Relaxed structures: I4/mcm CuAl2(211) on Cm ScAl3N4(010) [wurtzite (11-20)]

3 cells of CuAl2(211) on 2 of ScAl3N4(010), with [1-31] along [101]; the film is strained by +4.5% and −1.9% in the plane and −0.8% along its normal. The learned potential PET-MAD placed the film on the substrate, for up to three pairs of terminations. DFT then relaxed up to 6 Å on each side of the interface, with the rest of the substrate held and the rest of the film rigid, and the same atoms of each slab alone.

The strained slab of I4/mcm CuAl2(211) alone (60 Al and 30 Cu atoms), relaxed in r2SCAN+rVV10:
90
Lattice="0.0003 10.1111 0 -11.1839 0 0 0 0 24" pbc="T T F"
Cu -4.989 1.824 6.898
Cu -8.717 5.195 6.898
Cu -1.26 8.566 6.898
Al -8.947 0.888 7.243
Al -1.492 4.259 7.243
Al -5.22 7.628 7.242
Al -7.093 3.14 7.341
Al -10.821 6.512 7.341
Al -3.364 9.881 7.341
Al -0.66 0.787 7.407
Al -4.389 4.156 7.408
Al -8.116 7.527 7.407
Al -10.025 3.321 7.621
Al -2.57 6.693 7.62
Al -6.296 10.061 7.621
Cu -2.816 2.201 7.869
Cu -6.544 5.571 7.87
Cu -10.271 8.942 7.869
Cu -0.793 2.679 9.076
Cu -4.521 6.049 9.076
Cu -8.249 9.419 9.077
Al -4.809 1.731 9.383
Al -8.537 5.102 9.383
Al -1.081 8.472 9.382
Al -7.791 1.84 9.669
Al -0.335 5.211 9.669
Al -4.063 8.581 9.669
Al -10.383 0.674 9.778
Al -2.927 4.044 9.778
Al -6.655 7.414 9.777
Al -2.207 0.81 9.996
Al -5.935 4.18 9.997
Al -9.663 7.551 9.996
Cu -9.953 3.188 10.228
Cu -2.497 6.559 10.227
Cu -6.225 9.929 10.228
Cu -4.238 0.335 11.45
Cu -0.51 7.076 11.45
Cu -7.966 3.705 11.45
Al -0.803 2.728 11.667
Al -4.531 6.099 11.667
Al -8.259 9.469 11.667
Al -6.358 1.684 12.047
Al -3.811 2.837 11.967
Al -10.086 5.055 12.047
Al -7.539 6.207 11.967
Al -2.63 8.425 12.047
Al -0.083 9.577 11.967
Al -9.341 1.786 12.315
Al -1.885 5.157 12.315
Al -5.613 8.527 12.315
Cu -2.191 0.812 12.551
Cu -5.919 4.183 12.551
Cu -9.647 7.553 12.551
Cu -0.181 1.301 13.734
Cu -3.909 4.672 13.734
Cu -7.637 8.042 13.734
Al -4.199 0.327 13.996
Al -7.927 3.697 13.996
Al -0.471 7.067 13.996
Al -7.219 0.401 14.233
Al -10.947 3.771 14.233
Al -3.49 7.142 14.233
Al -2.36 2.652 14.332
Al -6.088 6.023 14.332
Al -9.815 9.393 14.332
Al -5.326 2.767 14.585
Al -9.054 6.137 14.585
Al -1.598 9.507 14.585
Cu -9.32 1.796 14.87
Cu -1.864 5.167 14.87
Cu -5.591 8.537 14.87
Cu -7.278 2.245 16.11
Cu -11.006 5.615 16.11
Cu -3.55 8.986 16.11
Al -0.094 1.194 16.338
Al -3.822 4.564 16.338
Al -7.55 7.935 16.338
Al -5.654 0.323 16.528
Al -9.382 3.693 16.528
Al -1.926 7.064 16.528
Al -2.943 1.281 16.642
Al -6.671 4.651 16.642
Al -10.399 8.021 16.642
Al -8.69 0.246 16.732
Al -1.234 3.617 16.732
Al -4.962 6.987 16.732
Cu -5.05 2.626 17.062
Cu -8.778 5.997 17.062
Cu -1.322 9.367 17.062
